Relaxed surfaces of MnCo10B3 (Fm-3m)

Miller indices refer to the conventional cell with roughly a = 10.4 Å. A slab's termination, or an adsorbate's site, needn't be the most stable one. Unless it was free, the lattice is the bulk crystal's, which may come from another functional.

A (111) slab (12 B, 40 Co and 4 Mn atoms, net moment 71.5 μB), relaxed in r2SCAN with the first 28 atoms held:
56
Lattice="7.3343 0 0 -3.6671 6.3517 0 0 0 25.6286" pbc="T T F"
Co 3.667 2.117 5.845
Co 2.483 0.091 6.817
Co 4.851 0.091 6.817
Co 1.32 2.105 6.817
Co 6.014 2.105 6.817
Co 2.504 4.156 6.817
Co 4.83 4.156 6.817
Co 0 0 7.46
Mn 3.667 2.117 8.209
B 0 1.875 8.412
B -2.043 5.414 8.412
B 2.043 5.414 8.412
Co -1.232 3.523 8.79
Co 1.232 3.523 8.79
Co 0 5.657 8.79
Co 1.709 0.987 9.042
Co 5.625 0.987 9.042
Co 3.667 4.378 9.042
Co 0 2.004 10.462
Co -1.932 5.35 10.462
Co 1.932 5.35 10.462
Co 3.667 0.692 10.732
Co 2.433 2.83 10.732
Co 4.901 2.83 10.732
B 1.613 0.931 11.07
B 5.721 0.931 11.07
B 3.667 4.489 11.07
Mn 0 4.234 11.25
Co 0 0 11.899
Co -1.204 2.133 12.743
Co 1.204 2.133 12.743
Co -2.421 4.243 12.743
Co 2.421 4.243 12.743
Co -1.218 6.327 12.743
Co 1.218 6.327 12.743
Co 0 4.234 13.621
Mn 0 0 14.257
B -1.628 3.294 14.472
B 1.628 3.294 14.472
B 0 6.115 14.472
Co 2.41 1.391 14.779
Co 4.924 1.391 14.779
Co 3.667 3.569 14.779
Co 0 2.207 14.984
Co -1.756 5.248 14.984
Co 1.756 5.248 14.984
Co -1.547 3.341 16.481
Co 1.547 3.341 16.481
Co 0 6.021 16.481
Co 1.267 0.732 16.671
Co 6.067 0.732 16.671
Co 3.667 4.888 16.671
B 0 2.237 16.987
B -1.73 5.233 16.987
B 1.73 5.233 16.987
Mn 3.667 2.117 17.089

A (111) slab with H2O added as an adsorbate (12 B, 40 Co, 2 H, 4 Mn and 1 O atoms, net moment 71.3 μB), relaxed in r2SCAN with the first 28 atoms held:
59
Lattice="7.3343 0 0 -3.6671 6.3517 0 0 0 25.6286" pbc="T T F"
Mn 3.667 2.117 6.036
B 0 2.237 6.141
B -1.73 5.233 6.141
B 1.73 5.233 6.141
Co 1.266 0.731 6.458
Co 6.068 0.731 6.458
Co 3.667 4.889 6.458
Co -1.547 3.341 6.649
Co 1.547 3.341 6.649
Co 0 6.021 6.649
Co 0 2.207 8.146
Co -1.756 5.248 8.146
Co 1.756 5.248 8.146
Co 2.413 1.393 8.346
Co 4.921 1.393 8.346
Co 3.667 3.565 8.346
B -1.628 3.294 8.663
B 1.628 3.294 8.663
B 0 6.115 8.663
Mn 0 0 8.881
Co 0 4.234 9.512
Co -1.199 2.117 10.381
Co 1.199 2.117 10.381
Co -2.433 4.254 10.381
Co 2.433 4.254 10.381
Co -1.234 6.332 10.381
Co 1.234 6.332 10.381
Co 0 0 11.25
Mn 0 4.233 11.857
B 1.611 0.93 12.065
B 5.723 0.93 12.065
B 3.667 4.493 12.066
Co 3.667 0.7 12.401
Co 2.438 2.828 12.405
Co 4.897 2.828 12.405
Co 0 2.012 12.665
Co -1.923 5.344 12.664
Co 1.923 5.344 12.664
Co 1.716 0.991 14.09
Co 5.618 0.991 14.09
Co 3.667 4.367 14.092
Co -1.229 3.523 14.34
Co 1.229 3.523 14.34
Co 0 5.655 14.332
B 0 1.873 14.712
B -2.048 5.412 14.707
B 2.048 5.412 14.707
Mn 3.667 2.11 14.975
Co -3.667 6.351 15.674
Co 2.483 0.088 16.292
Co 4.851 0.088 16.292
Co 1.318 2.11 16.312
Co 6.017 2.11 16.312
Co 2.503 4.169 16.317
Co 4.831 4.169 16.317
Co 3.667 2.191 17.365
H 2.902 0.659 19.273
H 4.432 0.659 19.273
O 3.667 1.25 19.3

A (111) slab (12 B, 40 Co and 4 Mn atoms, net moment 71.3 μB), relaxed in r2SCAN with the first 28 atoms held:
56
Lattice="7.3343 0 0 -3.6671 6.3517 0 0 0 25.6286" pbc="T T F"
Mn 3.667 2.117 6.036
B 0 2.237 6.141
B -1.73 5.233 6.141
B 1.73 5.233 6.141
Co 1.266 0.731 6.458
Co 6.068 0.731 6.458
Co 3.667 4.889 6.458
Co -1.547 3.341 6.649
Co 1.547 3.341 6.649
Co 0 6.021 6.649
Co 0 2.207 8.146
Co -1.756 5.248 8.146
Co 1.756 5.248 8.146
Co 2.413 1.393 8.346
Co 4.921 1.393 8.346
Co 3.667 3.565 8.346
B -1.628 3.294 8.663
B 1.628 3.294 8.663
B 0 6.115 8.663
Mn 0 0 8.881
Co 0 4.234 9.512
Co -1.199 2.117 10.381
Co 1.199 2.117 10.381
Co -2.433 4.254 10.381
Co 2.433 4.254 10.381
Co -1.234 6.332 10.381
Co 1.234 6.332 10.381
Co 0 0 11.25
Mn 0 4.235 11.857
B 1.611 0.929 12.066
B 5.724 0.929 12.066
B 3.667 4.492 12.067
Co 3.667 0.696 12.403
Co 2.439 2.826 12.402
Co 4.896 2.826 12.402
Co 0 2.017 12.662
Co -1.92 5.343 12.662
Co 1.92 5.343 12.662
Co 1.704 0.984 14.084
Co 5.63 0.984 14.084
Co 3.667 4.384 14.084
Co -1.232 3.523 14.337
Co 1.232 3.523 14.337
Co 0 5.657 14.341
B 0 1.872 14.714
B -2.046 5.414 14.715
B 2.046 5.414 14.715
Mn 3.667 2.118 14.912
Co 0 0 15.673
Co 2.482 0.094 16.307
Co 4.852 0.094 16.307
Co 1.319 2.109 16.308
Co 6.015 2.109 16.308
Co 2.504 4.156 16.308
Co 4.83 4.156 16.308
Co 3.667 2.117 17.278

A (111) slab with NH3 added as an adsorbate (12 B, 40 Co, 3 H, 4 Mn and 1 N atoms, net moment 71.2 μB), relaxed in r2SCAN with the first 28 atoms held:
60
Lattice="7.3343 0 0 -3.6671 6.3517 0 0 0 25.6286" pbc="T T F"
Co 3.667 2.117 5.845
Co 2.483 0.091 6.817
Co 4.851 0.091 6.817
Co 1.32 2.105 6.817
Co 6.014 2.105 6.817
Co 2.504 4.156 6.817
Co 4.83 4.156 6.817
Co 0 0 7.46
Mn 3.667 2.117 8.209
B 0 1.875 8.412
B -2.043 5.414 8.412
B 2.043 5.414 8.412
Co -1.232 3.523 8.79
Co 1.232 3.523 8.79
Co 0 5.657 8.79
Co 1.709 0.987 9.042
Co 5.625 0.987 9.042
Co 3.667 4.378 9.042
Co 0 2.004 10.462
Co -1.932 5.35 10.462
Co 1.932 5.35 10.462
Co 3.667 0.692 10.732
Co 2.433 2.83 10.732
Co 4.901 2.83 10.732
B 1.613 0.931 11.07
B 5.721 0.931 11.07
B 3.667 4.489 11.07
Mn 0 4.234 11.25
Co 0 0 11.895
Co -1.205 2.13 12.743
Co 1.204 2.13 12.743
Co -2.425 4.244 12.743
Co 2.424 4.244 12.743
Co -1.221 6.329 12.743
Co 1.22 6.329 12.743
Co -0.001 4.234 13.626
Mn 7.333 -0.001 14.245
B -1.631 3.292 14.467
B 1.63 3.292 14.467
B -0.001 6.117 14.467
Co 2.417 1.395 14.789
Co 4.915 1.396 14.79
Co 3.666 3.559 14.789
Co -0.001 2.203 14.982
Co -1.76 5.249 14.982
Co 1.758 5.25 14.982
Co -1.543 3.343 16.476
Co 1.541 3.344 16.476
Co -0.001 6.014 16.476
Co 1.257 0.725 16.663
Co 6.075 0.726 16.665
Co 3.666 4.898 16.663
B -0.001 2.236 16.99
B -1.732 5.233 16.99
B 1.729 5.233 16.99
Mn 3.665 2.117 17.114
N 3.649 2.123 19.255
H 3.81 1.187 19.609
H 2.75 2.449 19.592
H 4.373 2.737 19.609

A (111) slab (12 B, 40 Co and 4 Mn atoms, net moment 71.5 μB), relaxed in r2SCAN with the first 18 atoms held:
56
Lattice="7.3343 0 0 -3.6671 6.3517 0 0 0 25.6286" pbc="T T F"
Co 0 2.004 11.712
Co -1.932 5.35 11.712
Co 1.932 5.35 11.712
Co 3.667 0.692 11.982
Co 2.433 2.83 11.982
Co 4.901 2.83 11.982
B 1.613 0.931 12.32
B 5.721 0.931 12.32
B 3.667 4.489 12.32
Mn 0 4.234 12.5
Co 0 0 13.128
Co -1.199 2.117 13.997
Co 1.199 2.117 13.997
Co -2.433 4.254 13.997
Co 2.433 4.254 13.997
Co -1.234 6.332 13.997
Co 1.234 6.332 13.997
Co 0 4.234 14.866
Co 3.667 2.117 7.095
Co 2.483 0.091 8.067
Co 4.852 0.091 8.067
Co 1.32 2.105 8.067
Co 6.014 2.105 8.067
Co 2.504 4.156 8.067
Co 4.83 4.156 8.067
Co 0 0 8.71
Mn 3.667 2.117 9.459
B 0 1.875 9.662
B -2.043 5.414 9.662
B 2.043 5.414 9.662
Co -1.232 3.523 10.04
Co 1.232 3.523 10.04
Co 0 5.657 10.04
Co 1.709 0.987 10.292
Co 5.625 0.987 10.292
Co 3.667 4.378 10.292
Mn 0 0 15.497
B -1.628 3.294 15.715
B 1.628 3.294 15.715
B 0 6.115 15.715
Co 2.413 1.393 16.032
Co 4.921 1.393 16.032
Co 3.667 3.565 16.032
Co 0 2.207 16.233
Co -1.756 5.248 16.233
Co 1.756 5.248 16.233
Co -1.547 3.341 17.73
Co 1.547 3.341 17.73
Co 0 6.021 17.73
Co 1.266 0.731 17.92
Co 6.068 0.731 17.92
Co 3.667 4.889 17.92
B 0 2.237 18.237
B -1.73 5.233 18.237
B 1.73 5.233 18.237
Mn 3.667 2.117 18.342

A (111) slab (12 B, 40 Co and 4 Mn atoms, net moment 72.4 μB), relaxed in r2SCAN with the first 22 atoms held:
56
Lattice="7.3343 0 0 -3.6671 6.3517 0 0 0 25.3879" pbc="T T F"
Co 1.932 1.115 10.843
Co 5.402 1.115 10.843
Co 3.667 4.121 10.843
Co 0 2.81 11.113
Co -1.234 4.947 11.113
Co 1.234 4.947 11.113
B 3.667 0.254 11.451
B 2.054 3.049 11.451
B 5.28 3.049 11.451
Mn 0 0 11.631
Co 3.667 2.117 12.259
Co 2.433 0.02 13.128
Co 4.901 0.02 13.128
Co 1.234 2.097 13.128
Co 6.1 2.097 13.128
Co 2.468 4.234 13.128
Co 4.866 4.234 13.128
Co 0 0 13.997
Mn 3.667 2.117 14.626
B 0 1.863 14.805
B -2.054 5.42 14.805
B 2.054 5.42 14.805
Co -1.2 2.175 7.23
Co 1.2 2.175 7.23
Co -2.384 4.225 7.23
Co 2.384 4.225 7.23
Co -1.184 6.303 7.23
Co 1.184 6.303 7.23
Co 3.667 2.117 7.892
Mn 0 4.234 8.29
B 2.058 1.188 8.821
B 5.277 1.188 8.821
B 3.667 3.976 8.821
Co 0 1.413 9.189
Co -2.444 5.645 9.189
Co 2.444 5.645 9.189
Co 3.667 0.072 9.411
Co 1.896 3.14 9.411
Co 5.438 3.14 9.411
Co -1.246 3.515 15.147
Co 1.246 3.515 15.147
Co 0 5.673 15.147
Co 1.752 1.012 15.391
Co 5.582 1.012 15.391
Co 3.667 4.328 15.391
Co 0 1.923 16.827
Co -2.002 5.39 16.827
Co 2.002 5.39 16.827
Co 3.667 0.667 17.05
Co 2.411 2.842 17.05
Co 4.923 2.842 17.05
B 1.688 0.975 17.433
B 5.646 0.975 17.433
B 3.667 4.403 17.433
Mn 0 4.234 17.532
Co 0 0 18.147

A (110) slab (18 B, 60 Co and 6 Mn atoms, net moment 108.3 μB), relaxed in r2SCAN with the first 28 atoms held:
84
Lattice="7.3343 0 0 0 10.3722 0 0 0 24.0822" pbc="T T F"
Co 1.932 1.227 10.807
Co 5.402 1.227 10.807
B 3.667 2.282 10.807
Mn 0 2.593 10.807
Co 1.199 5.186 10.807
Co 6.135 5.186 10.807
Mn 0 7.779 10.807
B 3.667 8.091 10.807
Co 1.932 9.145 10.807
Co 5.402 9.145 10.807
Co 0 0 12.006
Co 2.433 3.441 12.041
Co 4.901 3.441 12.041
Co 2.433 6.931 12.041
Co 4.901 6.931 12.041
B 2.054 0 12.42
B 5.28 0 12.42
Co 3.667 1.227 12.542
Co 3.667 9.145 12.542
Co 0 3.959 12.739
Co 0 6.413 12.739
B 1.613 5.186 12.861
B 5.721 5.186 12.861
Co 1.234 1.745 13.24
Co 6.1 1.745 13.24
Co 1.234 8.627 13.24
Co 6.1 8.627 13.24
Co 3.667 5.186 13.275
Mn 3.667 2.571 7.146
Mn 3.667 7.802 7.146
B 0 2.85 7.246
Co 1.641 3.969 7.155
Co 5.693 3.969 7.155
Co 1.641 6.403 7.155
Co 5.693 6.403 7.155
B 0 7.522 7.246
Co 2.483 0 7.267
Co 4.851 0 7.267
Co 3.667 5.186 8.113
Co 1.261 1.757 8.326
Co 6.074 1.757 8.326
Co 1.261 8.615 8.326
Co 6.074 8.615 8.326
B 1.618 5.186 8.741
B 5.716 5.186 8.741
Co 0 3.967 8.929
Co 0 6.406 8.929
Co 3.667 1.24 9.075
Co 3.667 9.132 9.075
B 2.021 0 9.23
B 5.313 0 9.23
Co 2.453 3.459 9.544
Co 4.881 3.459 9.544
Co 2.453 6.914 9.544
Co 4.881 6.914 9.544
Co 0 0 9.569
Co 2.485 0 14.468
Co 4.849 0 14.468
Mn 3.667 2.586 14.488
B 0 2.878 14.492
Co 1.708 3.97 14.483
Co 5.626 3.97 14.483
Co 1.708 6.402 14.483
Co 5.626 6.402 14.483
B 0 7.494 14.492
Mn 3.667 7.786 14.488
Co 1.281 1.733 15.698
Co 6.054 1.733 15.698
Co 3.667 5.186 15.654
Co 1.281 8.639 15.698
Co 6.054 8.639 15.698
B 1.596 5.186 16.168
B 5.738 5.186 16.168
Co 0 3.911 16.281
Co 0 6.461 16.281
B 2.063 0 16.491
B 5.271 0 16.491
Co 3.667 1.232 16.46
Co 3.667 9.14 16.46
Co 0 0 16.612
Co 2.489 3.4 16.74
Co 4.845 3.4 16.74
Co 2.489 6.972 16.74
Co 4.845 6.972 16.74

A (100) slab (12 B, 40 Co and 4 Mn atoms, net moment 74.8 μB), relaxed in r2SCAN:
56
Lattice="7.3343 0 0 0 7.3343 0 0 0 24.6522" pbc="T T F"
Mn 3.667 0 7.262
B 3.667 3.667 7.638
Co 1.197 1.185 8.016
Co 6.138 1.185 8.016
Co 1.197 6.149 8.016
Co 6.138 6.149 8.016
Co 1.798 3.667 8.449
Co 5.537 3.667 8.449
Co 3.667 2.011 8.518
Co 3.667 5.323 8.518
Co 2.474 0 9.721
Co 4.861 0 9.721
B 2.051 2.038 9.741
B 5.283 2.038 9.741
Co 0 2.479 9.735
Co 0 4.855 9.735
B 2.051 5.296 9.741
B 5.283 5.296 9.741
Co 1.954 3.667 10.922
Co 5.38 3.667 10.922
Co 3.667 1.918 10.959
Co 3.667 5.417 10.959
Co 1.24 1.244 11.485
Co 6.094 1.244 11.485
Co 1.24 6.09 11.485
Co 6.094 6.09 11.485
B 3.667 3.667 12.036
Mn 0 3.667 12.285
Mn 3.667 0 12.367
B 0 0 12.616
Co 2.427 2.423 13.168
Co 4.907 2.423 13.168
Co 2.427 4.911 13.168
Co 4.907 4.911 13.168
Co 1.713 0 13.73
Co 5.621 0 13.73
Co 0 1.75 13.694
Co 0 5.585 13.694
Co 3.667 1.188 14.917
B 1.616 1.629 14.911
B 5.718 1.629 14.911
Co 1.193 3.667 14.932
Co 6.141 3.667 14.932
B 1.616 5.705 14.911
B 5.718 5.705 14.911
Co 3.667 6.146 14.917
Co 0 1.656 16.134
Co 0 5.678 16.134
Co 1.869 0 16.203
Co 5.465 0 16.203
Co 2.47 2.482 16.636
Co 4.864 2.482 16.636
Co 2.47 4.852 16.636
Co 4.864 4.852 16.636
B 0 0 17.014
Mn 0 3.667 17.391
